Relaxed point defects in Ga3AsTe3 (Cm)

Each is one defect in a periodic cell, named by the atoms that it adds and removes. Nearby atoms may have rearranged, and its site needn't be the most stable one. Unless it was free, the lattice is the bulk crystal's, which may come from another functional.

One interstitial Ga atom (As8Ga25Te24, charge +1), loosely relaxed in r2SCAN+rVV10:
57
Lattice="1.1291 8.191 -7.0818 1.1291 -8.191 -7.0818 -13.6664 0 0.0202" pbc="T T T"
Ga -11.393 -0.008 -14.099
Te -8.936 0.013 -13.47
Te -6.005 -2.052 -11.825
Te 0.843 0.016 -11.821
Te -6.03 2.062 -11.807
Ga -5.165 -4.095 -10.388
Ga -11.986 -2.039 -10.364
Ga -5.202 0.004 -10.366
Te -2.547 -4.097 -10.289
Te -9.37 -2.041 -10.31
Te -2.574 0.063 -10.333
Ga -12 1.998 -10.263
Te -9.394 2.043 -10.274
Ga -5.168 4.096 -10.346
Te -2.539 4.093 -10.288
Ga -2.02 -6.219 -8.755
Ga -8.915 -4.094 -8.686
Ga -2.018 -1.973 -8.748
Ga -8.932 -0.002 -8.653
Ga -2.089 2.06 -8.64
Ga -8.928 4.096 -8.639
Ga -2.091 6.134 -8.64
As 0.414 -6.172 -8.272
As -6.453 -4.1 -8.289
As 0.415 -2.023 -8.273
As -6.487 0.008 -8.266
As -6.472 4.093 -8.26
As 0.355 2.043 -8.218
As 0.353 6.145 -8.215
Ga -5.835 -6.153 -7.066
Ga -12.509 -4.096 -7.076
Ga -5.832 -2.046 -7.063
Ga -5.738 2.053 -7.056
Ga -5.738 6.137 -7.056
Ga -12.522 0.007 -7.018
Ga 1.123 4.096 -7.038
Ga -1.933 -4.105 -6.887
Te -3.329 -6.396 -6.481
Te -3.324 -1.812 -6.473
Te -10.047 -4.081 -6.427
Te -10.064 0.013 -6.388
Te -3.277 2.072 -6.393
Te -10.085 4.114 -6.387
Te -3.277 6.11 -6.392
Te -0.134 -4.094 -4.679
Te -7.163 -2.07 -4.728
Te -0.284 -0.018 -4.74
Te -7.132 2.048 -4.743
Te -0.291 4.094 -4.739
Te -3.705 -0.07 -3.259
Ga -6.334 -0.007 -3.288
Ga -13.114 2.04 -3.28
Ga -13.128 -1.994 -3.177
Te -10.523 -2.048 -3.193
Te -10.499 2.039 -3.229
Ga -10.064 0.003 -1.573
As -7.619 -0.016 -1.188

Te in place of one Ga atom (As8Ga23Te25, charge +3), relaxed in r2SCAN+rVV10:
56
Lattice="1.1291 8.191 -7.0818 1.1291 -8.191 -7.0818 -13.6664 0 0.0202" pbc="T T T"
Ga 2.225 0.001 -14.1
Te -8.958 0.016 -13.476
Te 0.803 0 -11.809
Ga -5.209 -4.013 -10.546
Ga -5.209 4.011 -10.538
Te -9.435 -2.045 -10.367
Te -5.125 0.007 -10.408
Te -9.427 2.039 -10.362
Te -2.564 -4.056 -10.257
Ga 1.608 -2.043 -10.336
Ga 1.614 2.042 -10.333
Te -2.567 4.065 -10.232
Te -2.264 0 -10.106
Ga -8.935 -0.007 -8.773
Ga -8.865 -4.03 -8.708
Ga -8.859 4.025 -8.702
Ga -2.063 -6.08 -8.576
Ga -2.015 -2.099 -8.579
Ga -2.014 2.094 -8.569
Ga -2.066 6.092 -8.559
As -6.427 -4.047 -8.421
As -6.419 4.04 -8.409
As 0.402 -6.112 -8.182
As 0.413 -2.077 -8.191
As -6.515 -0.005 -8.176
As 0.415 2.072 -8.191
As 0.404 6.108 -8.18
Ga -5.829 -6.085 -7.142
Ga -5.76 -2.102 -7.063
Ga -5.754 2.091 -7.056
Ga -5.83 6.087 -7.134
Ga 1.067 -0.001 -7.027
Ga -12.471 -4.087 -6.95
Ga -12.471 4.087 -6.947
Te -9.962 -3.639 -6.404
Te -3.291 -2.085 -6.35
Te -10.073 -0.004 -6.442
Te -9.962 3.631 -6.402
Te -3.372 -6.05 -6.343
Te -3.289 2.028 -6.345
Te -3.378 6.15 -6.333
Te -7.529 -5.82 -5.13
Te -7.536 5.82 -5.129
Te -0.273 -4.098 -4.723
Te -7.051 -1.975 -4.718
Te -0.28 -0.004 -4.706
Te -7.057 1.969 -4.717
Te -0.282 4.093 -4.727
Ga -6.176 0 -3.254
Ga 0.498 -2.056 -3.231
Ga 0.493 2.057 -3.234
Te -10.546 -2.066 -3.122
Te -3.571 0.001 -3.06
Te -10.551 2.061 -3.13
Ga -10.002 0.003 -1.558
As -7.554 -0.001 -1.226

Te in place of one Ga atom (As8Ga23Te25, charge +1), loosely relaxed in r2SCAN+rVV10:
56
Lattice="1.1291 8.191 -7.0818 1.1291 -8.191 -7.0818 -13.6664 0 0.0202" pbc="T T T"
Ga 2.215 0 -14.131
Te -8.991 0.045 -13.418
Te 0.759 -0.004 -11.889
Te -6.014 -2.051 -11.777
Te -6.018 2.043 -11.772
Te -9.468 -2.301 -10.745
Te -9.498 2.312 -10.713
Ga 1.639 -2.081 -10.497
Ga 1.616 2.084 -10.492
Ga -5.183 -4.077 -10.293
Te -2.568 -4.103 -10.254
Ga -5.157 -0.003 -10.334
Te -2.547 -0.006 -10.293
Ga -5.196 4.08 -10.295
Te -2.579 4.094 -10.25
Ga -8.964 -3.941 -8.745
Ga -2.077 -2.035 -8.654
Ga -2.086 2.032 -8.655
Ga -8.973 3.943 -8.715
Ga -2.097 -6.142 -8.613
Te -8.675 -0.007 -8.575
Ga -2.096 6.14 -8.611
As 0.388 -2.052 -8.36
As 0.376 2.041 -8.354
As 0.369 -6.143 -8.257
As 0.375 6.131 -8.257
As -6.507 -4.077 -8.224
As -6.513 4.069 -8.22
As -6.098 -0.013 -8.032
Ga 1.059 -4.064 -7.075
Ga 1.074 -0.004 -7.142
Ga 1.041 4.055 -7.066
Ga -5.766 -6.145 -7.036
Ga -5.762 6.141 -7.037
Ga -5.586 -2.173 -6.928
Ga -5.601 2.16 -6.935
Te -10.129 -3.689 -6.456
Te -3.31 -6.149 -6.383
Te -10.147 3.67 -6.422
Te -3.307 6.15 -6.38
Te -3.129 -2.081 -6.343
Te -3.144 2.089 -6.35
Te -10.117 0.05 -6.235
Te -0.41 -4.047 -4.818
Te -0.25 -0.005 -4.765
Te -0.411 4.041 -4.804
Te -7.084 -2.055 -4.696
Te -7.078 2.051 -4.688
Ga 0.494 -2.079 -3.3
Ga 0.491 2.068 -3.298
Ga -6.273 -0.003 -3.228
Te -3.647 -0.004 -3.179
Te -10.555 -2.049 -3.074
Te -10.558 2.04 -3.089
Ga -10.06 0.003 -1.511
As -7.614 -0.005 -1.157

Te in place of one Ga atom (As8Ga23Te25, charge +2, atomic moments summing to 0.6 μB), relaxed in r2SCAN+rVV10:
56
Lattice="1.1291 8.191 -7.0818 1.1291 -8.191 -7.0818 -13.6664 0 0.0202" pbc="T T T"
Ga 2.213 0.001 -14.118
Te -8.979 0.03 -13.484
Te 0.813 0 -11.809
Ga -5.213 -4.002 -10.558
Ga -5.209 4.005 -10.549
Te -9.427 -2.043 -10.353
Te -5.103 0.024 -10.372
Te -2.572 -4.057 -10.261
Ga 1.613 -2.044 -10.331
Te -9.423 2.037 -10.349
Ga 1.616 2.044 -10.329
Te -2.572 4.058 -10.236
Te -2.237 -0.002 -10.106
Ga -8.847 -4.035 -8.704
Ga -8.938 -0.004 -8.747
Ga -8.841 4.031 -8.696
Ga -2.096 -6.084 -8.576
Ga -2.026 -2.099 -8.573
Ga -2.029 2.091 -8.561
Ga -2.097 6.093 -8.559
As -6.409 -4.046 -8.423
As -6.403 4.041 -8.413
As 0.379 -6.11 -8.192
As 0.41 -2.085 -8.189
As 0.41 2.079 -8.189
As 0.383 6.106 -8.188
As -6.527 -0.004 -8.144
Ga -5.816 -6.088 -7.153
Ga -5.752 -2.097 -7.062
Ga -5.748 2.09 -7.055
Ga -5.811 6.089 -7.143
Ga -12.46 -4.098 -6.955
Ga 1.059 0 -7.033
Ga -12.461 4.097 -6.953
Te -9.948 -3.694 -6.398
Te -10.103 -0.001 -6.436
Te -9.949 3.677 -6.395
Te -3.372 -6.082 -6.342
Te -3.289 -2.051 -6.349
Te -3.29 2.01 -6.342
Te -3.37 6.152 -6.329
Te -7.521 -5.813 -5.144
Te -7.529 5.821 -5.147
Te -0.269 -4.098 -4.724
Te -7.062 -1.981 -4.724
Te -0.281 -0.008 -4.703
Te -7.062 1.977 -4.722
Te -0.275 4.093 -4.727
Ga -6.189 -0.001 -3.266
Ga 0.5 -2.059 -3.226
Ga 0.493 2.055 -3.231
Te -10.542 -2.069 -3.122
Te -3.584 -0.002 -3.075
Te -10.55 2.063 -3.132
Ga -10.001 0.003 -1.555
As -7.555 -0.003 -1.232

Ga in place of one Te atom (As8Ga25Te23, charge +1), relaxed in r2SCAN+rVV10:
56
Lattice="1.1291 8.191 -7.0818 1.1291 -8.191 -7.0818 -13.6664 0 0.0202" pbc="T T T"
Ga 2.225 -0.058 -13.968
Te -5.96 -2.021 -11.858
Te -6.01 2.007 -11.872
Te 0.75 -0.012 -11.746
Ga -5.154 -4.089 -10.377
Ga -5.169 0.014 -10.358
Ga -5.214 4.091 -10.417
Te -2.524 -4.087 -10.261
Ga 1.609 -2.052 -10.306
Te -9.423 2.043 -10.301
Ga 1.61 2.052 -10.327
Te -2.595 4.07 -10.321
Te -9.432 -2.021 -10.225
Te -2.558 -0.017 -10.249
Ga -8.855 4.162 -8.805
Ga -2.15 6.138 -8.711
Ga -2.076 -6.171 -8.636
Ga -8.886 -4.119 -8.641
Ga -2.087 -2.053 -8.592
Ga -8.904 0.036 -8.631
Ga -2.136 2.065 -8.637
As -6.439 -4.092 -8.279
As -6.462 0.003 -8.269
As -6.444 4.101 -8.287
As 0.291 6.16 -8.282
As 0.382 -6.213 -8.185
As 0.383 -2.071 -8.185
As 0.328 2.037 -8.232
Ga -5.675 -6.135 -7.069
Ga -5.716 -2.045 -7.066
Ga -5.721 2.05 -7.068
Ga 0.978 4.126 -7.08
Ga -5.646 6.141 -7.068
Ga 1.102 -4.143 -7.018
Ga 1.101 0.006 -7.015
Ga -10.283 7.279 -6.879
Te -10.128 4.568 -6.528
Te -3.233 -6.114 -6.385
Te -10.085 -4.372 -6.41
Te -3.277 -2.014 -6.36
Te -10.1 0.333 -6.401
Te -3.28 2.084 -6.38
Te -3.201 6.138 -6.407
Te -7.156 -2.037 -4.783
Te -7.128 2.072 -4.764
Te -0.311 -4.1 -4.718
Te -0.297 -0.002 -4.716
Te -0.256 4.051 -4.675
Te -10.494 -2.016 -3.353
Ga -6.273 0.005 -3.345
Ga -13.133 -2.053 -3.247
Te -3.663 0.013 -3.246
Ga -13.115 1.993 -3.179
Te -10.492 1.975 -3.111
Ga -9.883 -0.103 -1.509
As -7.463 -0.01 -1.21

Ga in place of one Te atom (As8Ga25Te23, charge +3), relaxed in r2SCAN+rVV10:
56
Lattice="1.1291 8.191 -7.0818 1.1291 -8.191 -7.0818 -13.6664 0 0.0202" pbc="T T T"
Ga 1.897 0.034 -14.083
Te -9.075 0.231 -13.598
Te -5.973 -1.999 -11.808
Te -5.957 2.002 -11.801
Ga 1.199 0.006 -11.745
Ga -5.223 -4.075 -10.363
Ga 1.459 -1.997 -10.422
Ga -5.004 0 -10.396
Te -2.299 -0.006 -10.411
Ga 1.47 1.996 -10.4
Te -2.609 -4.043 -10.262
Te -2.547 4.041 -10.291
Ga -5.17 4.059 -10.344
Te -9.519 -2.104 -10.204
Te -9.522 2.096 -10.12
Ga -2.089 -6.093 -8.686
Ga -8.898 -4.169 -8.693
Ga -1.939 -2.003 -8.704
Ga -8.975 -0.025 -8.676
Ga -1.893 2.005 -8.72
Ga -2.061 6.084 -8.675
Ga -8.93 4.16 -8.595
As 0.335 -6.146 -8.351
As -6.493 -0.005 -8.378
As 0.36 6.162 -8.307
As -6.45 -4.097 -8.231
As 0.452 -2.097 -8.188
As 0.496 2.103 -8.155
As -6.465 4.091 -8.246
Ga -5.826 -1.983 -7.084
Ga -5.841 1.995 -7.1
Ga -5.683 -6.129 -7.011
Ga 1.019 -4.195 -7.022
Ga -12.51 -0.013 -6.991
Ga 1.078 4.211 -6.983
Ga -5.698 6.109 -7.014
Te -10.123 -4.804 -6.452
Te -3.286 -1.47 -6.492
Te -3.289 1.591 -6.506
Te -3.208 -5.804 -6.407
Te -10.043 -0.338 -6.379
Te -10.113 4.849 -6.394
Te -3.229 5.658 -6.427
Te -7.148 2.057 -4.758
Te -0.313 -4.039 -4.723
Te -7.117 -2.088 -4.733
Te -0.249 0 -4.73
Te -0.334 4.042 -4.734
Ga -13.111 -2.035 -3.263
Ga -6.365 -0.001 -3.276
Ga -13.097 2.05 -3.292
Te -10.454 2.056 -3.334
Te -10.477 -2.045 -3.224
Te -3.76 -0.011 -3.104
Ga -9.965 0.04 -1.684
As -7.54 -0.003 -1.122

Ga in place of one Te atom (As8Ga25Te23, charge -1), relaxed in r2SCAN+rVV10:
56
Lattice="1.1291 8.191 -7.0818 1.1291 -8.191 -7.0818 -13.6664 0 0.0202" pbc="T T T"
Ga -11.114 0.003 -14.116
Ga -8.823 0.23 -13.04
Te -5.962 -2.025 -11.844
Te 0.82 -0.005 -11.805
Te -5.936 2.03 -11.824
Ga -5.201 -4.092 -10.388
Ga 1.627 -2.024 -10.364
Ga 1.63 2.016 -10.36
Ga -5.174 4.1 -10.372
Te -2.575 -4.081 -10.326
Ga -5.146 -0.007 -10.342
Te -2.517 -0.007 -10.288
Te -2.545 4.083 -10.323
Te -9.405 -2.073 -10.205
Te -9.402 2.084 -10.19
Ga -2.086 -6.149 -8.72
Ga -8.921 -4.217 -8.697
Ga -2.056 -2.071 -8.656
Ga -2.056 2.066 -8.659
Ga -8.926 4.205 -8.652
Ga -2.072 6.16 -8.709
Ga -8.903 0.003 -8.635
As 0.328 -6.201 -8.298
As -6.469 -4.131 -8.277
As -6.458 -0.003 -8.257
As -6.464 4.124 -8.272
As 0.347 6.181 -8.28
As 0.408 -2.084 -8.23
As 0.402 2.057 -8.232
Ga -5.699 -6.211 -7.115
Ga 1.071 -4.197 -7.083
Ga -5.734 -2.075 -7.073
Ga -5.726 2.071 -7.073
Ga 1.081 4.163 -7.076
Ga -5.696 6.209 -7.113
Ga 1.105 -0.009 -7.038
Te -3.245 -6.131 -6.462
Te -3.241 6.156 -6.455
Te -10.118 -4.668 -6.447
Te -3.268 -2.04 -6.43
Te -10.088 -0.028 -6.395
Te -3.262 2.061 -6.428
Te -10.123 4.566 -6.407
Te -7.149 -2.071 -4.773
Te -0.299 -0.008 -4.752
Te -7.142 2.052 -4.774
Te -0.303 4.116 -4.752
Te -0.288 -4.12 -4.747
Ga -13.133 -2.064 -3.255
Ga -6.326 -0.008 -3.283
Te -3.701 -0.002 -3.273
Te -10.528 2 -3.285
Ga -13.14 2.066 -3.266
Te -10.522 -1.999 -3.235
Ga -10.318 0.018 -1.317
As -7.68 -0.004 -1.246

Ga in place of one Te atom (As8Ga25Te23, charge -3), relaxed in r2SCAN+rVV10:
56
Lattice="1.1291 8.191 -7.0818 1.1291 -8.191 -7.0818 -13.6664 0 0.0202" pbc="T T T"
Ga 1.849 -0.005 -13.939
Te -9.243 0.005 -13.381
Te -5.994 -1.991 -11.857
Te -6.004 1.989 -11.861
Ga 0.938 -0.009 -11.643
Te -1.709 -0.009 -10.735
Te -2.619 -4.09 -10.458
Te -2.621 4.067 -10.465
Ga -5.259 -4.044 -10.417
Ga 1.643 -1.928 -10.393
Ga 1.636 1.923 -10.399
Ga -5.262 4.041 -10.42
Ga -4.72 0.011 -10.222
Te -9.381 -2.057 -10.099
Te -9.388 2.041 -10.106
Ga -1.91 -1.981 -8.925
Ga -1.923 1.964 -8.92
Ga -2.068 -6.089 -8.804
Ga -2.072 6.073 -8.811
Ga -8.916 -4.087 -8.508
Ga -8.925 4.085 -8.524
Ga -9.016 -0.001 -8.431
As 0.335 -6.157 -8.278
As -6.584 -0.001 -8.322
As -6.457 4.082 -8.255
As 0.331 6.144 -8.28
As -6.447 -4.089 -8.25
As 0.437 -2.122 -8.238
As 0.43 2.105 -8.243
Ga -5.727 -1.961 -7.133
Ga 0.985 -0.003 -7.055
Ga -5.73 1.963 -7.131
Ga -5.72 -6.124 -7.026
Ga 1.08 -4.136 -7.008
Ga 1.077 4.124 -7.016
Ga -5.723 6.12 -7.03
Te -3.193 -1.978 -6.709
Te -3.197 2.02 -6.7
Te -3.207 -6.092 -6.539
Te -3.21 6.121 -6.545
Te -10.13 -4.157 -6.273
Te -10.131 4.17 -6.286
Te -10.276 0.004 -6.23
Te -7.123 -2.044 -4.782
Te -7.124 2.038 -4.777
Te -0.274 -4.096 -4.679
Te -0.357 -0.001 -4.689
Te -0.268 4.089 -4.682
Ga -6.399 -0.003 -3.256
Te -3.767 -0.008 -3.288
Ga -13.144 -2.049 -3.239
Ga -13.138 2.047 -3.236
Te -10.518 -2.036 -3.068
Te -10.513 2.036 -3.065
Ga -10.15 0.001 -1.372
As -7.641 -0.004 -1.116

Ga in place of one As atom (As7Ga25Te24, charge -2), relaxed in r2SCAN+rVV10:
56
Lattice="1.1291 8.191 -7.0818 1.1291 -8.191 -7.0818 -13.6664 0 0.0202" pbc="T T T"
Ga 2.254 0 -14.154
Te -8.949 0.007 -13.513
Te -5.962 -2.039 -11.831
Te 0.861 -0.002 -11.844
Te -5.964 2.039 -11.832
Ga -5.229 -4.091 -10.335
Te -2.59 -4.094 -10.279
Ga -12.004 -2.062 -10.346
Te -9.412 -2.045 -10.27
Te -2.516 -0.001 -10.306
Te -9.41 2.038 -10.271
Ga -12.002 2.06 -10.346
Ga -5.229 4.094 -10.334
Te -2.589 4.09 -10.279
Ga -5.193 0.004 -10.24
Ga -2.098 -6.139 -8.66
Ga -2.109 -2.029 -8.653
Ga -2.105 2.033 -8.653
Ga -2.099 6.143 -8.659
Ga -8.89 -4.082 -8.648
Ga -8.84 0 -8.598
Ga -8.889 4.081 -8.649
As 0.362 -6.142 -8.272
As 0.344 -2.055 -8.288
As 0.347 2.051 -8.288
As 0.362 6.138 -8.272
As -6.453 -4.089 -8.216
Ga -6.484 -0.004 -8.204
As -6.454 4.085 -8.214
Ga -5.75 -6.133 -7.059
Ga 1.113 -4.083 -7.073
Ga -5.697 -1.961 -7.081
Ga 1.056 -0.001 -7.068
Ga -5.696 1.961 -7.085
Ga 1.116 4.084 -7.073
Ga -5.755 6.136 -7.06
Te -3.275 -6.166 -6.419
Te -10.095 -4.108 -6.409
Te -3.21 -2.107 -6.387
Te -10.182 0.008 -6.417
Te -3.21 2.115 -6.388
Te -10.092 4.127 -6.409
Te -3.28 6.176 -6.419
Te -0.302 -4.096 -4.755
Te -0.301 4.089 -4.758
Te -7.094 -2.059 -4.72
Te -0.339 -0.004 -4.722
Te -7.093 2.058 -4.722
Ga -13.132 -2.05 -3.267
Ga -6.342 0.002 -3.272
Ga -13.134 2.047 -3.268
Te -10.507 -2.063 -3.223
Te -3.706 -0.001 -3.209
Te -10.51 2.057 -3.224
Ga -10.034 0.001 -1.602
As -7.6 0.001 -1.171

As in place of one Te atom (As17Ga48Te47, charge -1), relaxed in r2SCAN+rVV10:
112
Lattice="0 16.382 0 14.7955 0 -7.102 2.2582 8.191 -14.1635" pbc="T T T"
Te 15.598 8.213 -18.983
Te 15.59 12.309 -18.991
Te 15.593 16.405 -19
Te 15.59 20.502 -18.989
Ga 16.43 6.161 -17.505
Ga 9.585 8.212 -17.483
Ga 16.427 10.266 -17.505
Ga 9.581 12.308 -17.489
Ga 16.411 14.36 -17.512
Ga 9.584 16.401 -17.497
Ga 16.412 18.447 -17.512
Ga 9.581 20.495 -17.489
Te 12.21 16.388 -17.372
Te 12.208 8.201 -17.336
Te 12.205 12.294 -17.345
Te 12.204 20.482 -17.349
Ga 12.708 6.143 -15.721
Ga 5.883 8.2 -15.713
Ga 12.703 10.255 -15.709
Ga 5.875 12.303 -15.716
Ga 12.703 14.35 -15.734
Ga 5.873 16.39 -15.721
Ga 12.703 18.428 -15.737
Ga 5.874 20.479 -15.721
As 15.177 6.156 -15.39
As 8.343 8.203 -15.364
As 15.174 10.25 -15.39
As 8.34 12.292 -15.368
As 15.169 14.344 -15.39
As 8.337 16.392 -15.379
As 15.169 18.442 -15.391
As 8.338 20.492 -15.37
Ga 2.267 8.201 -14.166
Ga 9.099 14.342 -14.166
Ga 9.097 18.437 -14.167
Ga 9.1 6.15 -14.142
Ga 9.1 10.248 -14.135
Te 11.568 6.063 -13.458
Te 4.725 8.107 -13.459
Te 4.711 12.197 -13.465
Te 11.561 14.229 -13.471
Te 4.722 16.297 -13.463
Te 11.56 18.353 -13.475
Te 4.709 20.394 -13.469
Te 11.564 10.131 -13.446
Te 14.458 4.12 -11.907
Te 7.672 6.206 -11.86
Te 14.446 8.21 -11.912
Te 7.667 10.212 -11.854
Te 14.46 12.3 -11.905
Te 7.628 14.346 -11.894
Te 14.464 16.403 -11.905
Te 7.623 18.452 -11.897
Ga 15.281 2.074 -10.42
Ga 8.468 4.123 -10.423
Ga 15.268 6.172 -10.408
Ga 8.713 8.204 -10.36
Ga 15.269 10.243 -10.407
Ga 8.471 12.29 -10.42
Ga 15.279 14.347 -10.42
Ga 8.453 16.4 -10.419
Te 4.258 6.148 -10.263
As 11.131 8.198 -10.313
Te 4.256 10.249 -10.262
Te 4.24 14.341 -10.258
Te 4.241 18.438 -10.259
Te 11.077 4.139 -10.248
Te 11.081 12.251 -10.242
Te 11.071 16.387 -10.247
Ga 11.497 6.361 -8.752
Ga 11.501 10.025 -8.751
Ga 11.569 2.086 -8.651
Ga 4.763 4.104 -8.639
Ga 4.792 8.2 -8.648
Ga 4.764 12.294 -8.64
Ga 11.568 14.305 -8.649
Ga 4.75 16.39 -8.641
As 14.034 2.066 -8.305
As 7.221 4.118 -8.297
As 13.985 6.171 -8.321
As 7.255 8.203 -8.33
As 13.984 10.233 -8.321
As 7.222 12.286 -8.296
As 14.033 14.34 -8.304
As 7.21 16.393 -8.296
Ga 7.973 2.065 -7.093
Ga 1.139 4.107 -7.077
Ga 14.789 4.135 -7.121
Ga 7.992 6.175 -7.087
Ga 1.146 8.202 -7.07
Ga 7.994 10.225 -7.087
Ga 1.14 12.293 -7.076
Ga 14.785 12.265 -7.121
Ga 7.973 14.335 -7.093
Ga 1.137 16.39 -7.082
Te 10.429 1.964 -6.386
Te 3.601 4.01 -6.384
Te 10.455 6.051 -6.426
Te 3.616 8.107 -6.394
Te 10.455 10.185 -6.417
Te 3.603 12.207 -6.384
Te 10.429 14.264 -6.382
Te 3.596 16.3 -6.382
Te 6.503 2.066 -4.81
Te 6.501 6.162 -4.813
Te 6.501 10.26 -4.813
Te 6.503 14.357 -4.809
Te 3.11 2.057 -3.169
Te 3.102 6.153 -3.18
Te 3.103 10.244 -3.181
Te 3.108 14.343 -3.171
Ga 0.009 8.2 -0.031
